Relaxed structures from a DFT study of an O vacancy near the interface of amorphous HfO2 on amorphous InGaZnO4

They can include metastable forms and reference structures, such as a clean host or a free molecule. Learned potentials proposed many of the starting structures, and made any amorphous part.

A periodic cell (Ga20Hf40In20O159Zn20, charge +1, net moment 1 μB), relaxed in r2SCAN:
259
Lattice="11 0 0 0 11 0 0 0 26.3517" pbc="T T T"
O 5.928 8.388 0.098
In 1.538 9.439 0.097
O 5.234 0.06 0.426
O 4.203 5.754 0.392
O 3.255 8.33 0.594
O 10.23 5.402 0.699
Ga 0.799 4.201 0.759
Zn 5.189 1.988 1.029
O 0.162 7.917 1.019
In 8.992 2.408 1.094
O 7.645 9.765 1.482
Zn 6.949 7.591 1.606
In 4.705 9.559 1.749
O 7.125 5.463 1.769
In 9.701 9.537 1.811
O 1.762 5.402 1.919
O 0.731 10.283 1.882
In 1.884 1.049 1.997
O 6.806 2.449 2.121
Zn 7.217 0.504 2.175
O 0.923 2.924 2.167
In 3.599 6.573 2.237
O 3.709 2.14 2.277
Ga 8.961 5.569 2.25
O 8.774 7.481 2.272
Ga 0.673 6.833 2.434
O 9.167 0.927 2.723
O 9.209 3.757 2.772
O 5.296 7.782 2.76
Zn 2.883 3.749 2.944
Zn 6.186 4.126 2.927
O 3.191 10.456 2.886
O 1.991 7.844 3.138
O 4.487 4.859 3.431
O 5.83 10.872 3.438
O 10.46 6.007 3.579
Ga 1.599 9.617 3.6
Zn 4.212 0.914 3.801
In 0.104 3.948 3.877
O 10.313 9.301 3.905
O 1.206 0.632 4.121
Zn 8.262 2.46 4.056
O 7.682 6.019 4.544
In 9.12 7.635 4.534
In 10.179 0.355 4.61
O 1.986 4.073 4.659
In 5.784 7.206 4.728
Ga 6.809 10.403 4.906
O 6.733 3.298 4.987
O 3.676 6.833 4.95
O 7.279 8.677 4.972
O 10.144 2.695 5.226
O 8.163 0.69 5.294
O 3.715 1.763 5.441
O 2.033 9.438 5.458
In 3.678 4.819 5.577
Ga 7.263 4.831 5.891
In 1.993 0.654 6.127
Zn 5.402 2.188 6.133
Ga 2.991 8.019 6.137
O 5.646 5.631 6.325
O 5.954 0.12 6.386
O 9.919 7.554 6.486
O 10.947 10.795 6.521
O 4.746 8.502 6.719
Zn 0.385 8.843 6.787
Ga 10.612 3.103 6.977
Ga 7.737 0.999 7.14
O 8.324 4.91 7.408
O 1.822 7.472 7.433
O 0.059 4.815 7.458
Ga 4.842 10.157 7.512
O 0.978 1.975 7.645
O 3.278 4.533 7.61
Ga 9.734 6.139 7.601
O 6.474 2.285 7.75
Zn 5.582 7.015 7.718
O 3.117 10.766 7.735
O 9.186 2.207 7.817
Zn 1.739 5.647 8.095
O 8.482 10.625 8.105
In 10.402 0.458 8.498
O 7.229 7.335 8.684
O 0.559 9.59 8.836
In 7.824 3.492 8.983
O 5.747 10.428 9.078
Zn 2.018 2.36 9.18
Ga 4.244 4.56 9.251
O 4.548 6.458 9.262
In 7.605 9.243 9.32
Ga 2.336 10.035 9.275
O 10.223 6.71 9.357
Zn 5.565 1.443 9.465
O 3.95 2.71 9.53
O 3.649 8.92 9.905
O 6.119 4.492 10.061
Ga 10.872 8.367 10.051
O 2.382 5.485 10.154
O 2.149 0.511 10.319
O 7.23 1.972 10.378
O 10.097 0.996 10.488
In 6.387 6.616 10.519
Ga 3.176 7.193 10.512
O 8.978 4.004 10.707
O 9.302 9.098 10.706
Ga 9.608 5.728 10.815
O 1.362 2.831 10.995
O 1.393 8.038 11.048
Ga 4.944 9.905 10.96
O 6.513 8.824 11.139
O 5.099 0.711 11.303
In 8.35 0.631 11.496
In 3.435 1.882 11.512
Zn 0.653 0.723 11.602
Ga 1.709 4.513 11.672
O 8.186 6.495 11.672
Zn 6.863 3.336 11.774
O 4.605 6.766 11.872
O 10.951 5.279 11.989
O 3.516 3.931 12.137
In 9.89 3.329 12.58
O 4.197 9.404 12.599
In 8.649 8.509 12.661
O 0.348 10.132 12.703
Ga 4.551 5.208 12.808
Ga 1.085 8.461 12.896
O 8.093 2.189 13.024
O 6.213 4.474 13.243
Zn 5.546 8.224 13.2
O 8.371 10.584 13.322
O 2.915 1.161 13.394
O 10.989 1.756 13.378
O 1.965 6.784 13.35
O 10.445 7.634 13.495
O 1.294 4.142 13.615
Zn 7.669 5.829 13.723
O 7.21 7.665 13.842
Zn 3.526 10.435 13.99
O 9.348 4.784 14.14
Hf 0.174 5.858 14.211
Zn 10.468 10.899 14.188
Hf 1.702 2.362 14.397
O 4.175 5.519 14.616
O 2.038 9.012 14.575
Hf 7.822 1.056 14.861
Hf 3.029 7.18 15.045
O 4.754 8.233 15.073
O 6.1 2.307 15.277
Hf 5.425 4.175 15.46
O 0.94 0.611 15.684
O 9.383 0.148 15.829
O 8.89 2.595 15.771
O 3.504 2.825 15.768
O 1.586 5.947 15.784
O 6.375 10.894 15.802
O 7.035 5.324 15.877
O 0.859 3.151 16.044
O 3.693 10.718 15.967
O 10.178 6.162 16.194
Hf 8.953 4.549 16.363
Hf 1.706 9.897 16.423
Hf 5.754 9.072 16.535
Hf 4.887 1.247 16.594
O 7.516 8.28 16.572
Hf 10.484 1.739 16.867
O 2.571 7.968 16.98
O 10.963 8.75 17.029
Hf 2.268 3.366 17.449
O 5.145 4.268 17.43
Hf 0.758 6.831 17.445
O 10.232 3.683 17.717
O 5.072 7.468 17.777
Hf 8.958 8.764 17.806
O 7.924 4.492 18.133
Hf 6.504 6.047 18.07
O 6.155 1.49 18.163
O 2.322 10.253 18.245
O 1.236 1.867 18.295
O 3.696 2.108 18.264
O 1.98 5.146 18.414
O 5.064 9.955 18.366
O 9.51 1.386 18.574
O 8.017 10.247 18.678
O 8.021 7.249 18.877
Hf 3.548 8.481 18.92
O 10.554 6.228 19
Hf 5.445 3.211 19.263
O 1.623 7.719 19.415
Hf 9.273 3.406 19.452
Hf 2.577 0.792 19.596
Hf 6.213 0.016 19.713
O 5.699 5.371 19.683
O 10.016 8.93 19.691
Hf 9.506 0.051 20.088
O 7.237 2.927 20.197
Hf 1.124 5.589 20.234
O 0.604 0.1 20.401
O 4.755 1.268 20.404
O 0.237 3.849 20.502
Hf 9.194 6.87 20.518
O 2.978 9.874 20.527
O 4.125 7.523 20.572
O 4.189 3.748 20.746
O 8.799 4.943 20.746
Hf 0.855 9.061 20.837
O 9.623 1.963 21.037
O 7.775 0.177 21.058
O 2.289 1.968 21.254
O 5.857 9.641 21.335
Hf 4.48 5.693 21.542
O 0.025 6.992 21.522
O 2.329 5.793 21.821
Hf 0.404 2.195 21.872
O 8.012 7.692 21.931
Hf 7.583 3.727 22.072
O 9.975 9.74 22.105
O 6.323 5.278 22.212
Hf 4.106 2.287 22.301
Hf 4.055 9.146 22.254
Hf 7.674 9.647 22.43
O 1.969 8.573 22.465
O 4.049 0.159 22.78
O 6.104 2.53 22.884
O 4.863 7.324 23.061
O 3.976 4.239 23.186
O 0.571 0.716 23.327
O 8.507 5.167 23.304
Hf 1.356 6.835 23.359
O 8.627 2.669 23.54
O 0.33 3.272 23.566
Hf 7.062 6.646 23.591
O 8.469 10.758 23.976
O 6.933 8.679 24.063
Hf 10.374 10.207 24.14
O 3.125 1.982 24.186
O 10.863 5.897 24.432
O 6.101 0.268 24.476
O 3.785 9.268 24.479
Hf 9.698 4.136 24.559
O 2.787 6.311 24.613
Hf 7.066 2.049 24.726
O 0.466 8.421 24.664
Hf 4.114 0.217 24.851
O 5.702 5.761 24.87
Hf 1.18 1.805 25.017
Hf 3.87 4.347 25.161
Hf 4.4 7.428 25.333
O 8.212 6.557 25.405
O 0.106 0.173 25.733
O 5.354 2.93 25.66
Hf 7.269 9.973 25.743
Hf 10.042 7.183 25.811
O 9.241 9.129 25.819
O 2.116 3.621 25.933
O 8.086 3.629 25.85
O 10.646 2.882 26.101
O 2.511 0.487 26.229
O 7.907 0.965 26.283
Zn 6.896 5.136 26.26

A periodic cell (Ga20Hf40In20O159Zn20, charge +2), relaxed in r2SCAN:
259
Lattice="11 0 0 0 11 0 0 0 26.3517" pbc="T T T"
O 7.847 1.025 0.063
O 6.037 8.379 0.115
In 1.707 9.302 0.236
O 4.344 5.698 0.441
O 5.155 0.073 0.464
Ga 0.85 4.328 0.726
O 3.421 8.257 0.679
In 9.498 2.171 0.907
O 10.341 5.57 0.87
Zn 5.219 2.009 1.026
O 0.218 7.937 1.11
O 7.609 9.774 1.541
Zn 6.973 7.523 1.634
O 7.163 5.441 1.727
In 4.818 9.567 1.839
O 0.732 10.287 1.839
In 1.862 1.041 1.927
In 9.686 9.573 1.87
O 0.716 2.831 1.976
O 1.823 5.356 1.995
Zn 7.261 0.595 2.097
O 3.638 2.154 2.201
In 3.629 6.593 2.237
Ga 8.983 5.515 2.253
O 8.797 7.469 2.291
O 6.619 2.425 2.358
Ga 0.653 6.772 2.488
O 9.256 0.836 2.632
O 9.207 3.662 2.657
O 5.346 7.755 2.798
O 3.183 10.45 2.841
Zn 2.945 3.77 2.922
Zn 6.184 4.206 2.94
O 1.981 7.828 3.143
O 5.831 10.865 3.406
O 4.492 4.887 3.476
O 10.447 5.936 3.64
Ga 1.597 9.615 3.589
Zn 4.217 0.942 3.725
In 0.097 3.851 3.789
Zn 8.14 2.467 3.877
O 10.347 9.303 3.93
O 1.216 0.636 4.09
O 7.666 6.015 4.539
In 9.128 7.621 4.526
In 10.188 0.395 4.597
O 1.981 4.007 4.601
In 5.788 7.214 4.774
Ga 6.831 10.403 4.852
O 6.757 3.303 5.034
O 3.671 6.837 4.963
O 7.299 8.679 4.983
O 8.164 0.714 5.218
O 10.182 2.657 5.199
O 3.739 1.76 5.394
O 2.061 9.453 5.444
In 3.639 4.825 5.565
Ga 7.263 4.839 5.899
In 2.022 0.65 6.085
Zn 5.423 2.187 6.081
Ga 3.002 8.034 6.139
O 5.982 0.119 6.342
O 5.638 5.625 6.335
O 9.924 7.551 6.48
O 10.965 10.774 6.496
O 4.769 8.494 6.713
Zn 0.395 8.832 6.77
Ga 10.636 3.095 6.936
Ga 7.744 1.012 7.081
O 0.072 4.803 7.445
O 8.34 4.926 7.4
O 1.829 7.476 7.426
Ga 4.886 10.163 7.478
O 1.001 1.961 7.596
O 3.272 4.525 7.592
Ga 9.761 6.136 7.592
O 6.47 2.277 7.717
Zn 5.579 6.997 7.729
O 3.155 10.759 7.697
O 9.194 2.206 7.765
Zn 1.739 5.651 8.095
O 8.47 10.629 8.062
In 10.408 0.436 8.434
O 7.225 7.296 8.689
O 0.6 9.582 8.846
In 7.818 3.499 8.926
Zn 2.042 2.35 9.129
O 5.763 10.42 9.057
Ga 2.384 10.043 9.241
Ga 4.223 4.571 9.252
O 4.531 6.474 9.263
O 10.251 6.72 9.338
In 7.6 9.218 9.255
Zn 5.539 1.425 9.43
O 3.959 2.717 9.531
O 6.116 4.513 10.025
O 3.645 8.935 9.975
O 2.407 5.448 10.118
Ga 10.913 8.375 10.075
O 2.175 0.525 10.261
O 7.198 2.007 10.306
O 10.091 0.976 10.399
In 6.349 6.628 10.546
Ga 3.17 7.182 10.524
O 8.993 4.024 10.633
O 9.292 9.069 10.629
Ga 9.616 5.751 10.785
O 1.347 2.82 10.917
Ga 4.96 9.879 11.035
O 1.402 7.921 11.087
O 6.528 8.799 11.097
O 5.093 0.702 11.287
In 8.332 0.699 11.384
Zn 0.664 0.673 11.508
In 3.426 1.882 11.514
Ga 1.7 4.469 11.621
Zn 6.824 3.395 11.706
O 8.18 6.476 11.668
O 10.978 5.291 11.93
O 4.561 6.774 11.891
O 3.491 3.941 12.152
In 9.898 3.302 12.464
O 0.333 10.012 12.535
In 8.558 8.498 12.563
O 4.259 9.426 12.707
O 7.996 2.226 12.944
Ga 4.496 5.232 12.859
Ga 1.067 8.379 12.939
O 8.127 10.562 13.066
O 10.839 1.619 13.159
O 6.222 4.558 13.17
O 2.739 1.08 13.298
O 10.403 7.559 13.43
Zn 5.492 8.231 13.431
O 1.168 4.001 13.55
O 1.985 6.713 13.478
Zn 7.757 5.856 13.718
O 7.204 7.682 13.887
Zn 10.326 10.779 13.913
Zn 3.353 10.382 14.031
O 9.401 4.68 14.067
Hf 0.206 5.782 14.152
Hf 1.498 2.202 14.37
Hf 7.545 1.024 14.672
O 4.259 5.529 14.696
O 1.945 8.918 14.663
O 5.779 2.308 15.097
Hf 2.955 7.086 15.24
O 4.639 8.221 15.293
O 0.815 0.412 15.419
Hf 5.689 4.284 15.388
O 9.104 10.966 15.396
O 7.348 5.267 15.733
O 6.172 10.866 15.746
O 8.594 2.381 15.835
O 2.966 2.648 15.804
O 1.663 5.516 15.836
O 0.179 2.832 15.868
O 3.479 10.766 15.986
O 10.239 6.189 16.079
Hf 9.198 4.319 16.221
Hf 4.609 1.334 16.496
Hf 1.591 9.886 16.536
Hf 10.218 1.139 16.623
Hf 5.777 9.066 16.715
O 7.444 8.066 16.916
O 2.066 7.832 17.018
O 5.362 4.263 17.324
O 10.619 9.914 17.346
Hf 1.775 3.265 17.389
Hf 0.708 6.279 17.513
O 10.82 4.2 17.728
O 4.969 7.374 17.849
O 8.243 4.508 17.977
O 5.828 1.46 18.065
Hf 6.683 6.086 18.12
Hf 8.953 8.758 18.119
O 1.036 1.582 18.153
O 3.429 2.317 18.307
O 2.464 10.18 18.289
O 9.401 1.677 18.396
O 2.055 5.087 18.555
O 5.186 9.853 18.557
O 8.001 10.357 18.595
Hf 3.581 8.46 19.066
Hf 5.205 3.233 19.173
O 10.564 6.28 19.236
O 8.067 7.155 19.184
Hf 9.672 3.59 19.299
Hf 2.531 0.768 19.633
O 5.786 5.304 19.673
O 1.694 7.722 19.672
Hf 6.224 0.228 19.794
Hf 9.584 0.254 19.852
O 9.975 9.051 19.902
O 6.846 2.531 20.17
O 4.533 1.228 20.375
Hf 1.299 5.729 20.407
O 0.567 0.137 20.513
O 8.606 4.714 20.523
O 0.335 3.969 20.585
O 2.968 9.902 20.626
O 4.261 7.586 20.708
O 4.157 3.812 20.806
O 9.664 2.096 20.857
Hf 9.192 6.613 20.899
O 7.984 0.169 20.994
Hf 0.81 9.092 21.024
O 2.237 2.01 21.292
O 5.933 9.874 21.479
Hf 4.617 5.698 21.627
O 0.102 6.99 21.711
Hf 7.492 3.533 21.808
Hf 0.381 2.232 21.905
O 7.915 7.796 21.872
O 2.481 5.895 21.982
Hf 4.077 2.31 22.332
O 6.462 5.196 22.275
Hf 4.143 9.2 22.31
O 10.051 9.607 22.488
Hf 7.827 9.735 22.457
O 2.037 8.65 22.594
O 3.98 0.206 22.846
O 8.894 5.555 22.841
O 6.102 2.402 22.875
O 5.053 7.358 23.125
O 4.101 4.277 23.221
O 8.639 2.872 23.337
O 0.598 0.803 23.427
O 0.375 3.408 23.504
Hf 1.484 6.936 23.49
Hf 7.211 6.683 23.577
O 8.481 0.049 24.033
O 7.216 8.707 24.137
O 3.217 2.102 24.28
Hf 9.634 4.403 24.401
Hf 10.373 10.398 24.364
O 3.917 9.25 24.523
O 6.091 0.266 24.555
Hf 7.23 1.986 24.64
O 0.037 6.007 24.593
O 2.912 6.329 24.704
Hf 4.09 0.23 24.886
O 5.862 5.793 24.898
O 0.577 8.599 24.869
Hf 1.171 2.039 25.013
Hf 3.977 4.327 25.197
O 8.461 6.291 25.249
Hf 4.556 7.397 25.353
O 5.526 3.007 25.714
O 8.202 3.579 25.697
Hf 7.247 10.004 25.81
O 10.75 0.777 25.883
O 10.722 3.316 25.917
Hf 10.118 7.258 25.892
O 9.274 9.219 25.904
O 2.23 3.671 26.008
O 2.343 0.385 26.108
Zn 6.848 4.855 26.284

A periodic cell (Ga20Hf40In20O159Zn20), relaxed in r2SCAN:
259
Lattice="11 0 0 0 11 0 0 0 26.3517" pbc="T T T"
O 5.929 8.383 0.089
In 1.539 9.436 0.097
O 5.227 0.053 0.411
O 4.197 5.755 0.386
O 3.259 8.332 0.586
O 10.22 5.394 0.684
Ga 0.796 4.203 0.76
Zn 5.192 1.981 1.028
O 0.167 7.916 1.009
In 8.982 2.402 1.096
O 7.632 9.771 1.474
Zn 6.95 7.595 1.607
In 4.706 9.559 1.75
O 7.123 5.46 1.77
In 9.695 9.559 1.81
O 1.758 5.409 1.907
O 0.732 10.282 1.872
In 1.878 1.049 2.001
O 6.811 2.442 2.105
Zn 7.224 0.504 2.2
O 0.925 2.928 2.167
In 3.603 6.564 2.248
O 8.781 7.486 2.245
O 3.708 2.133 2.268
Ga 8.958 5.57 2.252
Ga 0.675 6.84 2.429
O 9.185 0.896 2.697
O 9.21 3.753 2.772
O 5.298 7.784 2.755
Zn 2.888 3.74 2.949
Zn 6.197 4.117 2.942
O 3.187 10.454 2.88
O 1.995 7.847 3.129
O 4.486 4.855 3.415
O 5.823 10.867 3.435
O 10.458 6.011 3.567
Ga 1.596 9.617 3.603
Zn 4.206 0.91 3.803
In 0.108 3.954 3.883
O 10.325 9.297 3.896
O 1.204 0.628 4.115
Zn 8.284 2.478 4.088
O 7.689 6.028 4.527
In 9.128 7.64 4.532
In 10.178 0.349 4.615
O 1.99 4.085 4.654
In 5.787 7.223 4.733
O 3.676 6.83 4.942
Ga 6.806 10.413 4.909
O 6.726 3.318 4.967
O 7.29 8.689 4.955
O 10.144 2.692 5.223
O 8.158 0.707 5.28
O 3.705 1.767 5.434
O 2.035 9.438 5.457
In 3.694 4.814 5.577
Ga 7.268 4.845 5.882
In 1.989 0.659 6.132
Zn 5.387 2.205 6.137
Ga 2.995 8.018 6.135
O 5.657 5.653 6.321
O 5.95 0.13 6.384
O 9.928 7.56 6.481
O 10.949 10.8 6.525
O 4.753 8.509 6.706
Zn 0.39 8.849 6.797
Ga 10.608 3.105 6.981
Ga 7.735 1.011 7.139
O 0.065 4.822 7.431
O 8.326 4.921 7.401
O 1.83 7.478 7.439
Ga 4.845 10.161 7.514
O 3.284 4.536 7.611
Ga 9.739 6.144 7.596
O 0.974 1.98 7.653
O 6.469 2.298 7.741
Zn 5.597 7.031 7.722
O 3.118 10.77 7.735
O 9.181 2.216 7.819
Zn 1.741 5.647 8.083
O 8.484 10.623 8.08
In 10.393 0.466 8.513
O 7.241 7.357 8.69
O 0.561 9.594 8.843
In 7.812 3.513 8.983
O 5.745 10.436 9.083
Zn 2.01 2.363 9.19
Ga 4.236 4.568 9.261
O 4.549 6.473 9.257
In 7.619 9.266 9.344
Ga 2.339 10.042 9.274
O 10.248 6.697 9.351
Zn 5.558 1.45 9.463
O 3.942 2.71 9.537
O 3.651 8.928 9.91
Ga 10.888 8.353 10.05
O 6.103 4.506 10.079
O 2.399 5.473 10.158
O 2.146 0.51 10.33
O 7.212 2.003 10.376
O 10.069 1.001 10.51
In 6.394 6.623 10.516
Ga 3.183 7.194 10.509
O 9.008 4.003 10.684
O 9.322 9.069 10.722
Ga 9.624 5.726 10.811
O 1.353 2.826 11.013
Ga 4.947 9.907 10.965
O 1.406 8.024 11.054
O 6.508 8.811 11.154
O 5.11 0.712 11.318
In 8.286 0.594 11.483
In 3.434 1.873 11.517
Zn 0.633 0.707 11.597
Ga 1.715 4.509 11.677
O 8.197 6.481 11.677
Zn 6.827 3.315 11.788
O 4.603 6.763 11.877
O 10.961 5.276 11.998
O 3.521 3.921 12.148
In 9.878 3.295 12.542
O 4.201 9.402 12.605
In 8.66 8.502 12.674
O 0.376 10.13 12.72
Ga 4.552 5.205 12.808
Ga 1.093 8.451 12.897
O 8.076 2.168 13.026
Zn 5.554 8.215 13.193
O 6.21 4.465 13.261
O 2.926 1.163 13.411
O 10.982 1.751 13.398
O 1.97 6.777 13.359
O 8.408 10.575 13.366
O 10.457 7.628 13.511
O 1.311 4.141 13.624
Zn 7.686 5.815 13.684
O 7.216 7.648 13.845
Zn 3.525 10.432 13.99
O 9.351 4.764 14.138
Hf 0.175 5.842 14.207
Zn 10.445 10.888 14.184
Hf 1.693 2.356 14.393
O 4.173 5.511 14.621
O 2.046 9.004 14.585
Hf 7.828 1.048 14.868
Hf 3.03 7.17 15.049
O 4.758 8.221 15.073
O 6.106 2.305 15.284
Hf 5.428 4.172 15.458
O 0.942 0.606 15.697
O 8.896 2.587 15.776
O 3.513 2.823 15.777
O 1.585 5.938 15.79
O 6.372 10.895 15.805
O 9.384 0.139 15.865
O 7.032 5.324 15.893
O 0.865 3.146 16.049
O 3.701 10.708 15.974
O 10.176 6.154 16.194
Hf 8.949 4.545 16.354
Hf 1.706 9.893 16.42
Hf 5.743 9.075 16.531
Hf 4.886 1.248 16.593
O 7.513 8.301 16.565
Hf 10.488 1.735 16.872
O 2.571 7.961 16.988
O 10.964 8.744 17.026
Hf 2.274 3.366 17.448
O 5.142 4.269 17.435
Hf 0.754 6.827 17.442
O 10.232 3.685 17.715
O 5.075 7.469 17.781
Hf 8.957 8.783 17.793
O 7.925 4.489 18.136
Hf 6.505 6.044 18.064
O 6.154 1.492 18.164
O 2.318 10.251 18.247
O 1.239 1.871 18.302
O 3.697 2.105 18.268
O 1.983 5.145 18.418
O 5.061 9.955 18.371
O 9.514 1.391 18.584
O 8.015 10.255 18.686
O 8.027 7.255 18.86
Hf 3.546 8.48 18.918
O 10.554 6.222 19
Hf 5.445 3.213 19.262
Hf 9.274 3.411 19.449
O 1.62 7.718 19.417
Hf 2.574 0.793 19.596
Hf 6.211 0.018 19.712
O 5.703 5.372 19.684
O 10.015 8.934 19.683
Hf 9.503 0.054 20.095
O 7.237 2.927 20.195
Hf 1.125 5.591 20.234
O 0.602 0.102 20.401
O 4.755 1.27 20.406
O 0.236 3.852 20.503
Hf 9.192 6.874 20.506
O 2.975 9.873 20.526
O 4.121 7.521 20.57
O 4.186 3.751 20.743
O 8.797 4.948 20.744
Hf 0.853 9.062 20.834
O 9.619 1.969 21.046
O 7.77 0.182 21.063
O 2.286 1.97 21.253
O 5.854 9.639 21.332
Hf 4.48 5.693 21.542
O 0.021 6.996 21.518
O 2.327 5.795 21.822
Hf 0.402 2.202 21.875
O 8.01 7.69 21.924
Hf 7.588 3.726 22.071
O 9.973 9.743 22.099
O 6.323 5.274 22.21
Hf 4.104 2.288 22.299
Hf 4.052 9.145 22.252
Hf 7.67 9.644 22.426
O 1.965 8.575 22.463
O 4.044 0.158 22.774
O 6.103 2.532 22.877
O 4.862 7.321 23.055
O 3.975 4.24 23.185
O 0.567 0.719 23.325
O 8.508 5.167 23.301
Hf 1.35 6.838 23.359
O 8.625 2.671 23.545
O 0.325 3.278 23.567
Hf 7.06 6.644 23.589
O 8.465 10.754 23.968
O 6.929 8.678 24.057
Hf 10.369 10.208 24.14
O 3.12 1.982 24.18
O 10.858 5.903 24.431
O 6.097 0.271 24.465
O 3.785 9.267 24.47
Hf 9.692 4.143 24.57
O 2.782 6.313 24.608
Hf 7.06 2.053 24.726
O 0.46 8.424 24.659
Hf 4.109 0.217 24.846
O 5.7 5.759 24.867
Hf 1.174 1.805 25.018
Hf 3.865 4.348 25.162
Hf 4.399 7.428 25.335
O 8.208 6.555 25.399
O 0.096 0.177 25.729
O 5.345 2.929 25.655
Hf 7.26 9.977 25.739
O 8.077 3.631 25.85
Hf 10.035 7.188 25.814
O 9.234 9.131 25.813
O 2.111 3.622 25.928
O 10.642 2.878 26.1
O 2.504 0.485 26.217
O 7.907 0.964 26.266
Zn 6.889 5.14 26.265
